Relaxed surfaces of Ti2CoAl3 (P63/mmc)

Miller indices refer to the conventional cell with roughly a = 5.0 Å, c = 7.9 Å. A slab's termination, or an adsorbate's site, needn't be the most stable one. Unless it was free, the lattice is the bulk crystal's, which may come from another functional.

A (10-10) slab (18 Al, 6 Co and 12 Ti atoms, net moment 16.9 μB), relaxed in r2SCAN:
36
Lattice="5.0956 0 0 0 7.8678 0 0 0 26.4679" pbc="T T F"
Al 2.548 5.901 7.272
Ti 0 4.468 7.657
Ti 0 7.334 7.657
Al 1.25 1.967 7.971
Al 3.846 1.967 7.971
Co 2.548 0.024 8.739
Co 2.548 3.91 8.739
Al 1.304 5.901 9.604
Al 3.791 5.901 9.604
Al 2.548 1.967 10.233
Ti 0 0.484 10.31
Ti 0 3.45 10.31
Ti 2.548 4.426 11.782
Al 0 5.901 11.793
Ti 2.548 7.376 11.782
Al 1.279 1.967 12.477
Al 3.817 1.967 12.477
Co 0 0 13.234
Co 0 3.934 13.234
Al 1.279 5.901 13.991
Al 3.817 5.901 13.991
Ti 2.548 0.492 14.686
Al 0 1.967 14.675
Ti 2.548 3.442 14.686
Ti 0 4.418 16.158
Al 2.548 5.901 16.235
Ti 0 7.384 16.158
Al 1.304 1.967 16.863
Al 3.791 1.967 16.863
Co 2.548 3.958 17.728
Co 2.548 7.843 17.728
Al 1.25 5.901 18.497
Al 3.846 5.901 18.497
Ti 0 0.534 18.811
Ti 0 3.4 18.811
Al 2.548 1.967 19.196

A (20-21) slab (30 Al, 10 Co and 20 Ti atoms, net moment 22.8 μB), relaxed in r2SCAN with the first 20 atoms held:
60
Lattice="5.0956 0 0 2.5478 16.3426 0 0 0 24.834" pbc="T T F"
Co 5.096 15.151 10.537
Al 2.548 4.887 10.714
Al 3.822 13.059 10.714
Al 6.369 13.059 10.714
Ti 2.548 10.487 10.756
Ti 5.096 6.302 11.11
Co 2.548 2.596 11.599
Ti 2.548 15.233 12.088
Ti 5.096 11.048 12.442
Al 2.548 0.305 12.484
Al 3.821 8.476 12.484
Al 6.37 8.476 12.484
Co 2.548 6.384 12.661
Al 1.274 4.291 12.838
Al 3.821 4.291 12.838
Al 2.548 12.463 12.839
Ti 5.096 1.719 12.881
Ti 5.096 13.877 13.235
Co 2.548 10.172 13.724
Ti 5.096 6.466 14.212
Al 5.096 1.17 7.973
Co 5.096 3.498 8.128
Al 3.821 9.501 8.206
Al 6.37 9.501 8.206
Ti 5.096 16.23 8.212
Al 5.096 13.562 8.407
Al 1.264 5.507 8.462
Al 3.832 5.507 8.462
Ti 2.548 12.015 8.484
Ti 2.548 2.862 8.727
Co 5.096 7.453 8.953
Ti 2.548 14.99 9.096
Co 5.096 11.358 9.391
Ti 2.548 7.577 9.94
Ti 5.096 3.442 10.337
Al 1.25 0.904 10.372
Al 3.846 0.904 10.372
Al 5.096 9.222 10.42
Ti 2.548 2.286 14.536
Al 2.548 7.875 14.632
Al 3.802 16.058 14.631
Al 6.39 16.058 14.631
Al 5.096 3.552 14.925
Al 3.853 11.854 14.933
Al 6.338 11.854 14.933
Co 2.548 13.944 14.87
Ti 5.096 9.331 14.999
Ti 2.548 5.169 15.355
Co 5.096 1.401 15.989
Ti 5.096 14.073 16.242
Co 5.096 5.369 16.386
Ti 2.548 9.926 16.45
Ti 2.548 0.798 16.834
Al 1.268 7.34 16.838
Al 3.827 7.34 16.838
Al 2.548 15.503 16.931
Al 1.275 3.302 17.146
Al 3.821 3.302 17.146
Al 5.096 11.294 17.218
Ti 2.548 12.754 17.159

A (11-20) slab (30 Al, 10 Co and 20 Ti atoms, net moment 22.7 μB), relaxed in r2SCAN:
60
Lattice="7.8678 0 0 0 8.8259 0 0 0 27.4383" pbc="T T F"
Al 5.901 0.916 7.402
Al 1.967 7.91 7.402
Al 1.967 1.478 8.472
Al 5.901 7.348 8.472
Co 0 0 8.613
Co 3.934 0 8.613
Ti 4.451 2.773 8.871
Ti 7.35 2.773 8.871
Ti 0.518 6.053 8.871
Ti 3.416 6.053 8.871
Al 1.967 3.718 9.708
Al 5.901 5.108 9.708
Al 5.901 0.637 9.945
Al 1.967 8.189 9.945
Co 0 4.413 11.078
Co 3.934 4.413 11.078
Ti 0.479 1.493 11.197
Ti 3.455 1.493 11.197
Al 5.901 2.931 11.231
Al 1.967 5.895 11.231
Ti 4.413 7.333 11.197
Ti 7.389 7.333 11.197
Al 1.967 3.67 12.405
Al 5.901 5.156 12.405
Al 5.901 0.722 12.463
Al 1.967 8.104 12.463
Co 0 0 13.719
Co 3.934 0 13.719
Al 1.967 1.488 13.719
Ti 4.427 2.953 13.719
Ti 7.375 2.953 13.719
Ti 0.493 5.873 13.719
Ti 3.441 5.873 13.719
Al 5.901 7.338 13.719
Al 5.901 0.722 14.975
Al 1.967 3.67 15.033
Al 5.901 5.156 15.033
Al 1.967 8.104 14.975
Ti 0.479 1.493 16.241
Ti 3.455 1.493 16.241
Al 5.901 2.931 16.207
Al 1.967 5.895 16.207
Ti 4.413 7.333 16.241
Ti 7.389 7.333 16.241
Co 0 4.413 16.36
Co 3.934 4.413 16.36
Al 5.901 0.637 17.494
Al 1.967 8.189 17.494
Al 1.967 3.718 17.731
Al 5.901 5.108 17.731
Ti 4.451 2.773 18.567
Ti 7.35 2.773 18.567
Ti 0.518 6.053 18.567
Ti 3.416 6.053 18.567
Co 0 0 18.825
Co 3.934 0 18.825
Al 1.967 1.478 18.966
Al 5.901 7.348 18.966
Al 5.901 0.916 20.037
Al 1.967 7.91 20.037

A (21-30) slab (42 Al, 14 Co and 28 Ti atoms, net moment 39.1 μB), relaxed in r2SCAN:
84
Lattice="7.8678 0 0 0 13.4818 0 0 0 27.4867" pbc="T T F"
Al 5.901 10.363 7.382
Al 1.967 8.585 7.692
Al 1.967 11.139 8.26
Ti 4.452 12.485 8.535
Ti 7.349 12.485 8.535
Co 0.002 9.721 8.739
Co 3.932 9.721 8.739
Al 5.901 8.201 8.88
Al 5.901 1.51 8.982
Al 1.967 13.472 9.245
Ti 0.511 6.992 9.483
Ti 3.422 6.992 9.483
Al 5.901 10.55 9.935
Al 1.967 2.421 10.112
Ti 4.465 3.706 10.116
Ti 7.337 3.706 10.116
Al 1.967 9.298 10.137
Co 0.029 0.956 10.377
Co 3.905 0.956 10.377
Al 5.901 6.181 10.46
Al 1.967 4.861 10.71
Al 5.901 13.027 10.781
Ti 0.473 11.574 11.025
Ti 3.461 11.574 11.025
Ti 4.415 8.67 11.511
Ti 7.387 8.67 11.511
Al 5.901 1.891 11.594
Al 1.967 0.502 11.818
Al 1.967 7.255 11.813
Co 3.938 5.762 11.942
Co 7.863 5.762 11.942
Al 5.901 4.34 12.401
Al 5.901 11.082 12.392
Ti 0.491 2.891 12.648
Ti 3.443 2.891 12.648
Al 1.967 9.655 12.633
Al 5.901 6.758 13.086
Ti 4.424 0.003 13.233
Ti 7.378 0.003 13.233
Al 1.967 5.27 13.355
Al 1.967 12.059 13.486
Co 0 10.593 13.743
Co 3.934 10.593 13.743
Al 5.901 9.127 14
Al 5.901 2.433 14.132
Ti 0.49 7.701 14.254
Ti 3.444 7.701 14.254
Al 1.967 0.946 14.401
Ti 4.425 4.812 14.839
Ti 7.377 4.812 14.839
Al 5.901 11.531 14.854
Al 1.967 3.364 15.085
Al 1.967 10.103 15.094
Co 0.005 1.941 15.545
Co 3.929 1.941 15.545
Al 5.901 0.449 15.674
Al 5.901 7.202 15.669
Al 1.967 5.813 15.893
Ti 0.481 12.516 15.976
Ti 3.453 12.516 15.976
Ti 4.407 9.612 16.462
Ti 7.395 9.612 16.462
Al 1.967 8.158 16.706
Al 5.901 2.843 16.777
Al 1.967 1.523 17.027
Co 3.962 6.747 17.109
Co 7.839 6.747 17.109
Al 5.901 11.888 17.35
Ti 0.531 3.998 17.37
Ti 3.403 3.998 17.37
Al 5.901 5.283 17.375
Al 1.967 10.636 17.551
Ti 4.445 0.712 18.004
Ti 7.356 0.712 18.004
Al 5.901 7.714 18.242
Al 1.967 6.194 18.504
Al 1.967 12.984 18.607
Co 3.936 11.465 18.748
Co 7.866 11.465 18.748
Ti 0.519 8.701 18.951
Ti 3.415 8.701 18.951
Al 5.901 10.046 19.227
Al 5.901 12.601 19.794
Al 1.967 10.823 20.105

A (20-21) slab (60 Al, 20 Co and 40 Ti atoms, net moment 44.6 μB), relaxed in r2SCAN:
120
Lattice="10.1913 0 0 2.5478 16.3426 0 0 0 25.3226" pbc="T T F"
Al 10.192 1.143 7.917
Al 5.092 1.451 8.062
Co 10.195 3.476 8.116
Ti 10.135 16.278 8.144
Al 3.827 9.471 8.229
Al 6.366 9.466 8.226
Al 8.915 9.5 8.222
Al 11.47 9.5 8.223
Ti 5.152 16.256 8.162
Al 1.271 5.533 8.394
Al 8.922 5.531 8.394
Al 5.099 13.566 8.388
Al 10.185 13.559 8.402
Al 3.834 5.449 8.47
Al 6.358 5.449 8.47
Ti 2.607 11.983 8.513
Ti 7.581 11.975 8.511
Ti 2.468 2.859 8.758
Ti 7.723 2.855 8.756
Co 5.096 7.41 8.935
Co 10.191 7.47 8.957
Ti 2.563 14.968 9.062
Ti 7.628 15.013 9.081
Co 5.099 11.342 9.39
Co 10.194 11.362 9.385
Ti 2.536 7.599 9.983
Ti 7.654 7.598 9.982
Ti 5.095 3.447 10.25
Al 1.244 0.862 10.331
Al 6.343 0.93 10.346
Al 8.947 0.859 10.325
Ti 10.191 3.443 10.325
Al 3.846 0.932 10.352
Co 10.165 15.147 10.444
Al 5.096 9.2 10.452
Al 10.193 9.232 10.459
Co 5.12 15.156 10.48
Al 2.546 4.903 10.639
Al 7.645 4.902 10.638
Al 6.347 13.044 10.714
Al 8.933 13.037 10.709
Al 11.447 13.048 10.713
Al 3.849 13.054 10.717
Ti 2.545 10.481 10.828
Ti 7.648 10.48 10.824
Ti 10.191 6.345 11.047
Ti 5.096 6.324 11.063
Co 2.495 2.596 11.519
Co 7.696 2.592 11.518
Ti 2.55 15.225 12.073
Ti 7.641 15.236 12.056
Al 2.546 0.298 12.461
Al 7.644 0.292 12.455
Al 8.918 8.454 12.541
Al 11.465 8.454 12.542
Ti 5.094 11.049 12.498
Ti 10.193 11.061 12.505
Al 3.824 8.487 12.564
Al 6.368 8.487 12.563
Co 2.563 6.384 12.661
Co 7.628 6.383 12.661
Ti 5.097 1.718 12.825
Ti 10.189 1.707 12.817
Al 1.274 4.314 12.782
Al 3.823 4.28 12.76
Al 6.367 4.281 12.759
Al 8.917 4.313 12.781
Al 2.547 12.476 12.868
Al 7.645 12.469 12.861
Ti 10.189 13.886 13.25
Ti 5.098 13.874 13.266
Co 2.495 10.175 13.804
Co 7.697 10.171 13.803
Ti 5.096 6.443 14.26
Ti 10.191 6.423 14.276
Ti 2.543 2.288 14.499
Ti 7.647 2.287 14.495
Al 3.807 16.074 14.614
Al 6.393 16.066 14.608
Al 8.89 16.057 14.606
Al 11.484 16.062 14.61
Al 2.546 7.866 14.684
Al 7.645 7.864 14.683
Co 7.619 13.954 14.842
Al 10.19 3.536 14.864
Al 5.096 3.567 14.87
Co 2.574 13.964 14.879
Ti 10.191 9.324 14.997
Al 3.848 11.837 14.976
Al 6.345 11.835 14.971
Al 8.947 11.906 14.992
Al 11.435 11.908 14.997
Ti 5.096 9.32 15.073
Ti 2.537 5.17 15.34
Ti 7.655 5.169 15.339
Co 5.092 1.426 15.933
Co 10.189 1.406 15.937
Ti 5.111 14.097 16.242
Ti 10.176 14.142 16.261
Co 10.191 5.297 16.365
Co 5.095 5.357 16.388
Ti 2.468 9.913 16.566
Ti 7.723 9.909 16.564
Ti 2.61 0.793 16.811
Ti 7.584 0.785 16.809
Al 1.269 7.236 16.928
Al 8.921 7.235 16.929
Al 3.833 7.319 16.853
Al 6.358 7.319 16.852
Al 7.641 15.544 16.934
Al 2.554 15.551 16.92
Al 1.276 3.268 17.1
Al 3.826 3.301 17.096
Al 6.365 3.297 17.094
Al 8.913 3.267 17.1
Co 10.188 9.291 17.207
Ti 2.604 12.832 17.178
Ti 7.587 12.854 17.161
Al 5.099 11.317 17.26
Al 10.191 11.625 17.405
